Relaxed crystal structures

Cu2ZnGeS4 (I-4), relaxed in r2SCANh:
{"group": "I-4", "cell": {"a": 5.312, "c": 10.509}, "sites": [["Cu", "2a", 0, 0, 0], ["Cu", "2c", 0, 0.5, 0.25], ["Zn", "2b", 0, 0, 0.5], ["Ge", "2d", 0, 0.5, 0.75], ["S", "8g", 0.241, 0.2529, 0.8724]]}

Cu16Zn8HfGe7S32 (P-4), relaxed in r2SCANh:
{"group": "P-4", "cell": {"a": 10.653, "c": 10.549}, "sites": [["Hf", "1a", 0, 0, 0], ["Ge", "1c", 0.5, 0.5, 0], ["Ge", "2g", 0, 0.5, 0], ["Ge", "4h", 0.2506, 0.2506, 0.4991], ["Cu", "1b", 0, 0, 0.5], ["Cu", "1d", 0.5, 0.5, 0.5], ["Cu", "2g", 0, 0.5, 0.4972], ["Cu", "4h", 0.2525, 0.2523, 0.0021], ["Cu", "4h", 0.0007, 0.2507, 0.2523], ["Cu", "4h", 0.5003, 0.2508, 0.2495], ["Zn", "4h", 0.2553, -0.0015, 0.2547], ["Zn", "4h", 0.2501, 0.5003, 0.2498], ["S", "4h", 0.1303, 0.8703, 0.1302], ["S", "4h", 0.62, 0.3772, 0.1221], ["S", "4h", 0.1201, 0.3767, 0.123], ["S", "4h", 0.6199, 0.8767, 0.1231], ["S", "4h", 0.3707, 0.1276, 0.6217], ["S", "4h", 0.871, 0.1277, 0.6224], ["S", "4h", 0.371, 0.6262, 0.6231], ["S", "4h", 0.8689, 0.6232, 0.6189]]}

PbCu16Zn7Ge7SiS32 (P1), relaxed in r2SCANh:
{"group": "P1", "cell": {"a": 10.727, "b": 10.627, "c": 10.621, "alpha": 90.32, "beta": 89.02, "gamma": 90.08}, "sites": [["Pb", "1a", 1.0077, -0.0308, 0.9935], ["Si", "1a", 0.2663, 0.9854, 0.2645], ["Ge", "1a", 0.5012, 0.4986, 0.0012], ["Ge", "1a", -0.0025, 0.5039, 0.0003], ["Ge", "1a", 0.5024, -0.0089, 0.0011], ["Ge", "1a", 0.2581, 0.2519, 0.5018], ["Ge", "1a", 0.7511, 0.252, 0.4978], ["Ge", "1a", 0.2465, 0.7461, 0.5068], ["Ge", "1a", 0.7479, 0.7481, 0.4982], ["Cu", "1a", -0.0003, -0.0038, 0.4997], ["Cu", "1a", 0.5015, 0.4984, 0.5006], ["Cu", "1a", -0.0026, 0.4922, 0.4962], ["Cu", "1a", 0.5078, 0.0084, 0.5034], ["Cu", "1a", 0.2266, 0.279, -0.022], ["Cu", "1a", 0.751, 0.2503, -0.0021], ["Cu", "1a", 0.2577, 0.7451, -0.0007], ["Cu", "1a", 0.749, 0.7461, -0.0008], ["Cu", "1a", 0.0037, 0.2393, 0.2475], ["Cu", "1a", -0.0017, 0.7408, 0.2664], ["Cu", "1a", 0.5005, 0.2491, 0.2504], ["Cu", "1a", 0.5024, 0.75, 0.252], ["Cu", "1a", 0.2506, 0.0015, 0.747], ["Cu", "1a", 0.7372, 0.0088, 0.7375], ["Cu", "1a", 0.2459, 0.5007, 0.7524], ["Cu", "1a", 0.7491, 0.5004, 0.7495], ["Zn", "1a", 0.7514, 0.0061, 0.2469], ["Zn", "1a", 0.2512, 0.5, 0.249], ["Zn", "1a", 0.7511, 0.4978, 0.2468], ["Zn", "1a", -0.0008, 0.2529, 0.7467], ["Zn", "1a", -0.014, 0.7458, 0.7443], ["Zn", "1a", 0.4999, 0.2509, 0.752], ["Zn", "1a", 0.5005, 0.7475, 0.7524], ["S", "1a", 0.1661, 0.8501, 0.1741], ["S", "1a", 0.6228, 0.8738, 0.1234], ["S", "1a", 0.1157, 0.3823, 0.1257], ["S", "1a", 0.6188, 0.3751, 0.1209], ["S", "1a", 0.8697, 0.1326, 0.1257], ["S", "1a", 0.3766, 0.1086, 0.1407], ["S", "1a", 0.8798, 0.6306, 0.1245], ["S", "1a", 0.383, 0.622, 0.1247], ["S", "1a", 0.841, 0.8617, 0.8452], ["S", "1a", 0.3739, 0.8804, 0.8771], ["S", "1a", 0.8755, 0.3842, 0.8769], ["S", "1a", 0.3773, 0.3832, 0.8778], ["S", "1a", 0.1333, 0.14, 0.8591], ["S", "1a", 0.6186, 0.1222, 0.8807], ["S", "1a", 0.1201, 0.6279, 0.8787], ["S", "1a", 0.6214, 0.6186, 0.8786], ["S", "1a", 0.3746, 0.1288, 0.6218], ["S", "1a", 0.8697, 0.1291, 0.6182], ["S", "1a", 0.3702, 0.6255, 0.6238], ["S", "1a", 0.8668, 0.6193, 0.6125], ["S", "1a", 0.1303, 0.3754, 0.6157], ["S", "1a", 0.6294, 0.3739, 0.6227], ["S", "1a", 0.1279, 0.8736, 0.6254], ["S", "1a", 0.6213, 0.87, 0.6161], ["S", "1a", 0.1411, 0.118, 0.37], ["S", "1a", 0.6271, 0.1329, 0.3781], ["S", "1a", 0.1298, 0.6221, 0.3856], ["S", "1a", 0.6257, 0.6275, 0.3756], ["S", "1a", 0.3758, 0.3724, 0.3757], ["S", "1a", 0.8755, 0.3681, 0.3725], ["S", "1a", 0.3836, 0.8772, 0.3881], ["S", "1a", 0.8698, 0.872, 0.377]]}

Cu16Zn8Ge7SiS32 (P1), no spin, relaxed in r2SCANh:
{"group": "P1", "cell": {"a": 10.634, "b": 10.615, "c": 10.499, "alpha": 89.99, "beta": 89.98, "gamma": 89.97}, "sites": [["Zn", "1a", 1.0077, -0.0308, 0.9935], ["Si", "1a", 0.2622, 0.9541, 0.2484], ["Ge", "1a", 0.5125, 0.4598, -0.0004], ["Ge", "1a", 0.0131, 0.4599, -0.0002], ["Ge", "1a", 0.5154, -0.0479, -0.0024], ["Ge", "1a", 0.2707, 0.211, 0.5009], ["Ge", "1a", 0.7638, 0.21, 0.5005], ["Ge", "1a", 0.2553, 0.7081, 0.5029], ["Ge", "1a", 0.7627, 0.7099, 0.4989], ["Cu", "1a", 0.0108, -0.0419, 0.4982], ["Cu", "1a", 0.5151, 0.4599, 0.5002], ["Cu", "1a", 0.0113, 0.4595, 0.4994], ["Cu", "1a", 0.5147, -0.0387, 0.4973], ["Cu", "1a", 0.2594, 0.2105, 0.0004], ["Cu", "1a", 0.7645, 0.2102, 0.0012], ["Cu", "1a", 0.2634, 0.7108, 0.0025], ["Cu", "1a", 0.7645, 0.7089, -0.0021], ["Cu", "1a", 0.0124, 0.2066, 0.2502], ["Cu", "1a", 0.0154, 0.7106, 0.2517], ["Cu", "1a", 0.5118, 0.2094, 0.2499], ["Cu", "1a", 0.5127, 0.7121, 0.249], ["Cu", "1a", 0.2629, -0.0396, 0.7484], ["Cu", "1a", 0.7637, -0.0413, 0.7499], ["Cu", "1a", 0.2618, 0.4591, 0.7494], ["Cu", "1a", 0.7639, 0.4603, 0.7502], ["Zn", "1a", 0.7658, -0.0336, 0.2461], ["Zn", "1a", 0.2625, 0.4602, 0.2479], ["Zn", "1a", 0.7636, 0.4588, 0.2481], ["Zn", "1a", 0.0194, 0.2067, 0.7535], ["Zn", "1a", 0.0053, 0.7121, 0.754], ["Zn", "1a", 0.5129, 0.2102, 0.7521], ["Zn", "1a", 0.5148, 0.7092, 0.75], ["S", "1a", 0.1449, 0.8423, 0.1349], ["S", "1a", 0.635, 0.835, 0.1232], ["S", "1a", 0.1327, 0.3367, 0.1247], ["S", "1a", 0.6315, 0.3351, 0.1215], ["S", "1a", 0.8886, 0.0884, 0.1258], ["S", "1a", 0.3843, 0.075, 0.1323], ["S", "1a", 0.8944, 0.5851, 0.1233], ["S", "1a", 0.3928, 0.5834, 0.1231], ["S", "1a", 0.8859, 0.8363, 0.8763], ["S", "1a", 0.3876, 0.8379, 0.8761], ["S", "1a", 0.8908, 0.3397, 0.8764], ["S", "1a", 0.3879, 0.3383, 0.8798], ["S", "1a", 0.1438, 0.0838, 0.8737], ["S", "1a", 0.6346, 0.0799, 0.88], ["S", "1a", 0.1369, 0.5824, 0.8784], ["S", "1a", 0.6362, 0.5794, 0.878], ["S", "1a", 0.3868, 0.0849, 0.6212], ["S", "1a", 0.8848, 0.0865, 0.6221], ["S", "1a", 0.3832, 0.5878, 0.6201], ["S", "1a", 0.8827, 0.5856, 0.6203], ["S", "1a", 0.1432, 0.332, 0.6168], ["S", "1a", 0.6426, 0.3331, 0.6237], ["S", "1a", 0.1408, 0.8347, 0.6235], ["S", "1a", 0.6397, 0.8336, 0.6192], ["S", "1a", 0.148, 0.0806, 0.368], ["S", "1a", 0.6395, 0.0906, 0.3778], ["S", "1a", 0.1389, 0.5873, 0.3777], ["S", "1a", 0.6381, 0.59, 0.3757], ["S", "1a", 0.3882, 0.3322, 0.3759], ["S", "1a", 0.8873, 0.3301, 0.3778], ["S", "1a", 0.3818, 0.8383, 0.3717], ["S", "1a", 0.8841, 0.8304, 0.3751]]}

BiCu16Zn7GaGe7S32 (P1), relaxed in r2SCANh:
{"group": "P1", "cell": {"a": 10.699, "b": 10.653, "c": 10.612, "alpha": 90.14, "beta": 89.59, "gamma": 90.12}, "sites": [["Bi", "1a", 1.0022, -0.0119, 1.0006], ["Ga", "1a", 0.2604, 0.9921, 0.2597], ["Ge", "1a", 0.5006, 0.4982, 0.0008], ["Ge", "1a", 0.0002, 0.5012, 0.0006], ["Ge", "1a", 0.5013, -0.0031, -0.0013], ["Ge", "1a", 0.2542, 0.2521, 0.501], ["Ge", "1a", 0.7494, 0.2518, 0.5001], ["Ge", "1a", 0.249, 0.7466, 0.5048], ["Ge", "1a", 0.7487, 0.7484, 0.4986], ["Cu", "1a", -0.0007, -0.0017, 0.4998], ["Cu", "1a", 0.5008, 0.4994, 0.5003], ["Cu", "1a", -0.0016, 0.4959, 0.4991], ["Cu", "1a", 0.5038, 0.0039, 0.5043], ["Cu", "1a", 0.2496, 0.2523, 0.0034], ["Cu", "1a", 0.7471, 0.2534, -0.004], ["Cu", "1a", 0.2576, 0.7451, -0.0029], ["Cu", "1a", 0.7481, 0.7462, 0.001], ["Cu", "1a", 0.0018, 0.2484, 0.2522], ["Cu", "1a", -0.0008, 0.7435, 0.2616], ["Cu", "1a", 0.5004, 0.2502, 0.25], ["Cu", "1a", 0.5016, 0.749, 0.2501], ["Cu", "1a", 0.2505, -0.0003, 0.7468], ["Cu", "1a", 0.7424, 0.0054, 0.7408], ["Cu", "1a", 0.2494, 0.4998, 0.7528], ["Cu", "1a", 0.7492, 0.5001, 0.7507], ["Zn", "1a", 0.7467, 0.0042, 0.2525], ["Zn", "1a", 0.2509, 0.5007, 0.2497], ["Zn", "1a", 0.7506, 0.4989, 0.2484], ["Zn", "1a", 0.001, 0.255, 0.746], ["Zn", "1a", -0.0074, 0.7447, 0.7448], ["Zn", "1a", 0.4983, 0.2518, 0.7511], ["Zn", "1a", 0.5013, 0.7479, 0.7515], ["S", "1a", 0.1534, 0.8487, 0.1555], ["S", "1a", 0.6205, 0.8767, 0.123], ["S", "1a", 0.1197, 0.3783, 0.1244], ["S", "1a", 0.6195, 0.3764, 0.1219], ["S", "1a", 0.8628, 0.1395, 0.1336], ["S", "1a", 0.3776, 0.1211, 0.1264], ["S", "1a", 0.8806, 0.6261, 0.1241], ["S", "1a", 0.3828, 0.6212, 0.1231], ["S", "1a", 0.8513, 0.8626, 0.8534], ["S", "1a", 0.3759, 0.88, 0.8758], ["S", "1a", 0.8769, 0.382, 0.8769], ["S", "1a", 0.376, 0.38, 0.8803], ["S", "1a", 0.1364, 0.1391, 0.8615], ["S", "1a", 0.6212, 0.122, 0.877], ["S", "1a", 0.1223, 0.6238, 0.8776], ["S", "1a", 0.6219, 0.6183, 0.8787], ["S", "1a", 0.3725, 0.1283, 0.6212], ["S", "1a", 0.8704, 0.1289, 0.6204], ["S", "1a", 0.3713, 0.6251, 0.6243], ["S", "1a", 0.8674, 0.621, 0.6161], ["S", "1a", 0.1315, 0.3767, 0.6183], ["S", "1a", 0.6287, 0.3743, 0.6235], ["S", "1a", 0.1284, 0.8724, 0.6235], ["S", "1a", 0.6253, 0.8705, 0.6188], ["S", "1a", 0.1313, 0.1265, 0.3759], ["S", "1a", 0.6237, 0.1321, 0.3808], ["S", "1a", 0.1293, 0.6234, 0.3845], ["S", "1a", 0.6261, 0.628, 0.376], ["S", "1a", 0.375, 0.3715, 0.3764], ["S", "1a", 0.8729, 0.371, 0.3775], ["S", "1a", 0.3825, 0.8697, 0.387], ["S", "1a", 0.871, 0.8711, 0.3769]]}

BiCu15MgZn8Ge7S32 (P-4), relaxed in r2SCANh:
{"group": "P-4", "cell": {"a": 10.721, "c": 10.612}, "sites": [["Bi", "1a", 0, 0, 0], ["Ge", "1c", 0.5, 0.5, 0], ["Ge", "2g", 0, 0.5, 0.0014], ["Ge", "4h", 0.2557, 0.2555, 0.5008], ["Mg", "1b", 0, 0, 0.5], ["Cu", "1d", 0.5, 0.5, 0.5], ["Cu", "2g", 0, 0.5, 0.4972], ["Cu", "4h", 0.2529, 0.2541, 0.0025], ["Cu", "4h", -0.0004, 0.2549, 0.2555], ["Cu", "4h", 0.5003, 0.2509, 0.2482], ["Zn", "4h", 0.2611, 0.9934, 0.2506], ["Zn", "4h", 0.2509, 0.5009, 0.2474], ["S", "4h", 0.1419, 0.8558, 0.1433], ["S", "4h", 0.6188, 0.3778, 0.1212], ["S", "4h", 0.1201, 0.3766, 0.1238], ["S", "4h", 0.6191, 0.8765, 0.1218], ["S", "4h", 0.3743, 0.1297, 0.6194], ["S", "4h", 0.865, 0.1364, 0.6277], ["S", "4h", 0.3728, 0.6244, 0.6248], ["S", "4h", 0.8675, 0.6199, 0.6166]]}

BiCu15MgZn8Ge7S32 (P-4), relaxed in r2SCAN:
{"group": "P-4", "cell": {"a": 10.71, "c": 10.624}, "sites": [["Bi", "1a", 0, 0, 0], ["Ge", "1c", 0.5, 0.5, 0], ["Ge", "2g", 0, 0.5, 0.0015], ["Ge", "4h", 0.2558, 0.2556, 0.5009], ["Mg", "1b", 0, 0, 0.5], ["Cu", "1d", 0.5, 0.5, 0.5], ["Cu", "2g", 0, 0.5, 0.4976], ["Cu", "4h", 0.2528, 0.254, 0.0032], ["Cu", "4h", -0.0005, 0.2547, 0.2553], ["Cu", "4h", 0.5, 0.2511, 0.2483], ["Zn", "4h", 0.2612, 0.9935, 0.2505], ["Zn", "4h", 0.2509, 0.501, 0.2475], ["S", "4h", 0.1424, 0.855, 0.1431], ["S", "4h", 0.6194, 0.3765, 0.1214], ["S", "4h", 0.1207, 0.3752, 0.1244], ["S", "4h", 0.6196, 0.8752, 0.1222], ["S", "4h", 0.3749, 0.1282, 0.6198], ["S", "4h", 0.865, 0.1357, 0.6288], ["S", "4h", 0.3735, 0.6231, 0.6252], ["S", "4h", 0.868, 0.6188, 0.6174]]}

BiCu15CdZn8Ge7S32 (P-4), relaxed in r2SCAN:
{"group": "P-4", "cell": {"a": 10.724, "c": 10.632}, "sites": [["Bi", "1a", 0, 0, 0], ["Ge", "1c", 0.5, 0.5, 0], ["Ge", "2g", 0, 0.5, 0.0009], ["Ge", "4h", 0.2567, 0.2564, 0.5003], ["Cd", "1b", 0, 0, 0.5], ["Cu", "1d", 0.5, 0.5, 0.5], ["Cu", "2g", 0, 0.5, 0.4979], ["Cu", "4h", 0.253, 0.2538, 0.0029], ["Cu", "4h", -0.0012, 0.2574, 0.2538], ["Cu", "4h", 0.5001, 0.251, 0.2482], ["Zn", "4h", 0.2615, 0.9928, 0.25], ["Zn", "4h", 0.2512, 0.5013, 0.2474], ["S", "4h", 0.142, 0.8547, 0.1431], ["S", "4h", 0.6193, 0.3764, 0.1213], ["S", "4h", 0.1211, 0.3762, 0.1235], ["S", "4h", 0.6196, 0.8754, 0.1223], ["S", "4h", 0.375, 0.1285, 0.6194], ["S", "4h", 0.8608, 0.1385, 0.6333], ["S", "4h", 0.3742, 0.6223, 0.6255], ["S", "4h", 0.8678, 0.619, 0.6172]]}

BiCu15CdZn8Ge7S32 (P-4), relaxed in r2SCANh:
{"group": "P-4", "cell": {"a": 10.736, "c": 10.619}, "sites": [["Bi", "1a", 0, 0, 0], ["Ge", "1c", 0.5, 0.5, 0], ["Ge", "2g", 0, 0.5, 0.001], ["Ge", "4h", 0.2565, 0.2563, 0.5003], ["Cd", "1b", 0, 0, 0.5], ["Cu", "1d", 0.5, 0.5, 0.5], ["Cu", "2g", 0, 0.5, 0.4973], ["Cu", "4h", 0.253, 0.2539, 0.0022], ["Cu", "4h", -0.0007, 0.2572, 0.2538], ["Cu", "4h", 0.4998, 0.2509, 0.2482], ["Zn", "4h", 0.2618, 0.9923, 0.2502], ["Zn", "4h", 0.2511, 0.5015, 0.2473], ["S", "4h", 0.1415, 0.8556, 0.1433], ["S", "4h", 0.6185, 0.3775, 0.121], ["S", "4h", 0.1206, 0.3776, 0.1232], ["S", "4h", 0.6191, 0.8769, 0.1219], ["S", "4h", 0.3742, 0.13, 0.6191], ["S", "4h", 0.8612, 0.1394, 0.6322], ["S", "4h", 0.3737, 0.6238, 0.625], ["S", "4h", 0.8672, 0.62, 0.6162]]}

LaCu15CdZn8Ge7S32 (P-4), relaxed in r2SCAN:
{"group": "P-4", "cell": {"a": 10.721, "c": 10.665}, "sites": [["La", "1a", 0, 0, 0], ["Ge", "1c", 0.5, 0.5, 0], ["Ge", "2g", 0, 0.5, 0.001], ["Ge", "4h", 0.257, 0.2568, 0.5004], ["Cd", "1b", 0, 0, 0.5], ["Cu", "1d", 0.5, 0.5, 0.5], ["Cu", "2g", 0, 0.5, 0.4965], ["Cu", "4h", 0.2526, 0.2536, 0.0031], ["Cu", "4h", -0.001, 0.2563, 0.2541], ["Cu", "4h", 0.5, 0.2516, 0.2478], ["Zn", "4h", 0.264, 0.992, 0.2523], ["Zn", "4h", 0.251, 0.5015, 0.2474], ["S", "4h", 0.1451, 0.8541, 0.1464], ["S", "4h", 0.6194, 0.3766, 0.1208], ["S", "4h", 0.1208, 0.3759, 0.1238], ["S", "4h", 0.6196, 0.8755, 0.1224], ["S", "4h", 0.375, 0.1286, 0.6195], ["S", "4h", 0.861, 0.1392, 0.633], ["S", "4h", 0.3745, 0.6223, 0.6256], ["S", "4h", 0.867, 0.6172, 0.6158]]}

BiCu15CdZn8Ge7S32 (P1), relaxed in r2SCANh:
{"group": "P1", "cell": {"a": 10.735, "b": 10.714, "c": 10.643, "alpha": 89.92, "beta": 89.9, "gamma": 90.17}, "sites": [["Bi", "1a", 0.9962, 0.0011, 1.0011], ["Cd", "1a", 1.0012, 0.7473, 0.257], ["Ge", "1a", 0.5004, 0.4983, -0.0005], ["Ge", "1a", 0.0021, 0.4954, 0.9958], ["Ge", "1a", 0.4997, 0.0007, -0.001], ["Ge", "1a", 0.2517, 0.2511, 0.5002], ["Ge", "1a", 0.7482, 0.2515, 0.5027], ["Ge", "1a", 0.2572, 0.7503, 0.5066], ["Ge", "1a", 0.744, 0.747, 0.5033], ["Cu", "1a", 0.0032, 0.0045, 0.5037], ["Cu", "1a", 0.5006, 0.4993, 0.5009], ["Cu", "1a", -0.0021, 0.4953, 0.5022], ["Cu", "1a", 0.4995, 0.0011, 0.5051], ["Cu", "1a", 0.252, 0.2525, 0.0023], ["Cu", "1a", 0.7449, 0.2533, -0.005], ["Cu", "1a", 0.2602, 0.7411, 0.9915], ["Cu", "1a", 0.743, 0.7502, 0.9978], ["Cu", "1a", 0.0016, 0.2527, 0.2571], ["Cu", "1a", 0.5001, 0.25, 0.25], ["Cu", "1a", 0.5008, 0.7495, 0.2491], ["Cu", "1a", 0.2517, -0.0015, 0.7455], ["Cu", "1a", 0.7449, 0.0027, 0.7436], ["Cu", "1a", 0.2512, 0.4992, 0.7516], ["Cu", "1a", 0.75, 0.499, 0.7506], ["Zn", "1a", 0.2624, 0.0004, 0.2599], ["Zn", "1a", 0.7376, 0.0112, 0.2518], ["Zn", "1a", 0.2567, 0.4958, 0.2463], ["Zn", "1a", 0.7447, 0.4932, 0.2518], ["Zn", "1a", 0.0039, 0.2535, 0.7446], ["Zn", "1a", -0.0046, 0.7446, 0.7447], ["Zn", "1a", 0.4983, 0.2508, 0.751], ["Zn", "1a", 0.5017, 0.7484, 0.7535], ["S", "1a", 0.1584, 0.8621, 0.135], ["S", "1a", 0.6196, 0.8782, 0.1226], ["S", "1a", 0.1201, 0.3763, 0.124], ["S", "1a", 0.6176, 0.3757, 0.1207], ["S", "1a", 0.8567, 0.1482, 0.1424], ["S", "1a", 0.3813, 0.1243, 0.1225], ["S", "1a", 0.8699, 0.6138, 0.1136], ["S", "1a", 0.3836, 0.6211, 0.1214], ["S", "1a", 0.8561, 0.8604, 0.8547], ["S", "1a", 0.378, 0.8804, 0.8748], ["S", "1a", 0.8774, 0.378, 0.8746], ["S", "1a", 0.3772, 0.3803, 0.8788], ["S", "1a", 0.1404, 0.1385, 0.86], ["S", "1a", 0.6225, 0.1207, 0.8753], ["S", "1a", 0.1228, 0.62, 0.8756], ["S", "1a", 0.6224, 0.617, 0.8777], ["S", "1a", 0.3719, 0.1289, 0.6211], ["S", "1a", 0.8697, 0.1291, 0.6231], ["S", "1a", 0.3738, 0.6248, 0.6264], ["S", "1a", 0.8679, 0.6217, 0.6169], ["S", "1a", 0.1328, 0.3766, 0.6194], ["S", "1a", 0.6286, 0.3742, 0.6245], ["S", "1a", 0.13, 0.8709, 0.6223], ["S", "1a", 0.6247, 0.8708, 0.6214], ["S", "1a", 0.1297, 0.1299, 0.3777], ["S", "1a", 0.6194, 0.1336, 0.3856], ["S", "1a", 0.1407, 0.6159, 0.3913], ["S", "1a", 0.6255, 0.6285, 0.3761], ["S", "1a", 0.376, 0.37, 0.3776], ["S", "1a", 0.8708, 0.3729, 0.3814], ["S", "1a", 0.3815, 0.8677, 0.3847], ["S", "1a", 0.8606, 0.8818, 0.3874]]}

BiCu15MgZn8Ge7S32 (P1), no spin, relaxed in r2SCANh:
{"group": "P1", "cell": {"a": 10.713, "b": 10.703, "c": 10.632, "alpha": 90.08, "beta": 89.91, "gamma": 90.1}, "sites": [["Bi", "1a", 1.0024, 0.0014, 0.9993], ["Mg", "1a", 1.0016, 0.7431, 0.2601], ["Ge", "1a", 0.501, 0.4989, -0.0004], ["Ge", "1a", 0.0026, 0.4959, 0.9965], ["Ge", "1a", 0.4993, 0.0001, -0.0006], ["Ge", "1a", 0.2517, 0.2512, 0.4995], ["Ge", "1a", 0.7486, 0.251, 0.5023], ["Ge", "1a", 0.2569, 0.7505, 0.5065], ["Ge", "1a", 0.7445, 0.7465, 0.503], ["Cu", "1a", 0.0026, 0.0025, 0.5018], ["Cu", "1a", 0.5005, 0.4988, 0.501], ["Cu", "1a", -0.0022, 0.4967, 0.5], ["Cu", "1a", 0.5014, 0.0011, 0.5044], ["Cu", "1a", 0.2532, 0.2531, 0.0026], ["Cu", "1a", 0.7455, 0.2524, -0.0046], ["Cu", "1a", 0.2571, 0.743, 0.9947], ["Cu", "1a", 0.7453, 0.7495, 1.0009], ["Cu", "1a", 0.0015, 0.2514, 0.2557], ["Cu", "1a", 0.5, 0.2493, 0.2493], ["Cu", "1a", 0.5007, 0.7489, 0.2495], ["Cu", "1a", 0.2528, -0.0011, 0.7445], ["Cu", "1a", 0.7462, 0.0027, 0.7444], ["Cu", "1a", 0.2513, 0.4993, 0.7514], ["Cu", "1a", 0.7499, 0.4994, 0.751], ["Zn", "1a", 0.261, -0.0024, 0.2598], ["Zn", "1a", 0.74, 0.0089, 0.2514], ["Zn", "1a", 0.2562, 0.4961, 0.2465], ["Zn", "1a", 0.7452, 0.4935, 0.2515], ["Zn", "1a", 0.0038, 0.2552, 0.7432], ["Zn", "1a", -0.0048, 0.745, 0.7457], ["Zn", "1a", 0.4984, 0.2506, 0.751], ["Zn", "1a", 0.5017, 0.7488, 0.754], ["S", "1a", 0.1511, 0.8558, 0.1435], ["S", "1a", 0.6191, 0.8778, 0.1231], ["S", "1a", 0.1202, 0.3761, 0.1238], ["S", "1a", 0.6181, 0.3757, 0.1208], ["S", "1a", 0.8589, 0.1443, 0.1397], ["S", "1a", 0.3798, 0.1226, 0.123], ["S", "1a", 0.8744, 0.616, 0.1181], ["S", "1a", 0.3832, 0.6212, 0.1216], ["S", "1a", 0.8571, 0.8616, 0.8578], ["S", "1a", 0.3766, 0.8799, 0.8761], ["S", "1a", 0.8773, 0.3787, 0.8756], ["S", "1a", 0.3778, 0.381, 0.8787], ["S", "1a", 0.1431, 0.1424, 0.8565], ["S", "1a", 0.6217, 0.12, 0.8758], ["S", "1a", 0.1227, 0.62, 0.8762], ["S", "1a", 0.6233, 0.6182, 0.8788], ["S", "1a", 0.3727, 0.1292, 0.6196], ["S", "1a", 0.8702, 0.1286, 0.6223], ["S", "1a", 0.3735, 0.6251, 0.6262], ["S", "1a", 0.8678, 0.6218, 0.6173], ["S", "1a", 0.1327, 0.3781, 0.6176], ["S", "1a", 0.629, 0.3738, 0.6245], ["S", "1a", 0.1299, 0.8709, 0.6227], ["S", "1a", 0.626, 0.8708, 0.6216], ["S", "1a", 0.1298, 0.1296, 0.3775], ["S", "1a", 0.6211, 0.1328, 0.3841], ["S", "1a", 0.1385, 0.6188, 0.3891], ["S", "1a", 0.6254, 0.6279, 0.3766], ["S", "1a", 0.3757, 0.3699, 0.3772], ["S", "1a", 0.8709, 0.3718, 0.3806], ["S", "1a", 0.3819, 0.8674, 0.3855], ["S", "1a", 0.8637, 0.8762, 0.3838]]}
